Relaxed surfaces of Lu2Ti3O7S2 (P21/m)

Miller indices refer to the conventional cell with roughly a = 7.5 Å, b = 3.7 Å, c = 15.6 Å, beta = 96.9°. A slab's termination, or an adsorbate's site, needn't be the most stable one. Unless it was free, the lattice is the bulk crystal's, which may come from another functional.

A (001) slab (4 Lu, 14 O, 4 S and 6 Ti atoms), relaxed in r2SCAN:
28
Lattice="3.7391 0 0 0 7.4219 0 0 0 29.129" pbc="T T F"
S 2.804 1.928 7.583
S 2.804 5.556 7.59
Lu 0.935 0.034 8.521
Lu 0.935 3.739 8.589
O 2.804 0.032 9.913
O 0.935 1.877 10.036
O 0.935 5.607 10.036
O 2.804 3.741 10.139
Ti 2.804 1.858 10.529
Ti 2.804 5.622 10.52
O 2.804 1.522 12.302
O 2.804 5.958 12.3
Ti 2.804 0.023 13.337
O 0.935 0.046 13.806
O 2.804 7.376 15.323
Ti 0.935 7.399 15.791
O 0.935 1.464 16.829
O 0.935 5.9 16.827
Ti 0.935 1.8 18.609
Ti 0.935 5.564 18.6
O 0.935 3.681 18.989
O 2.804 1.815 19.093
O 2.804 5.545 19.093
O 0.935 7.39 19.216
Lu 2.804 3.683 20.54
Lu 2.804 7.388 20.608
S 0.935 1.866 21.539
S 0.935 5.494 21.546
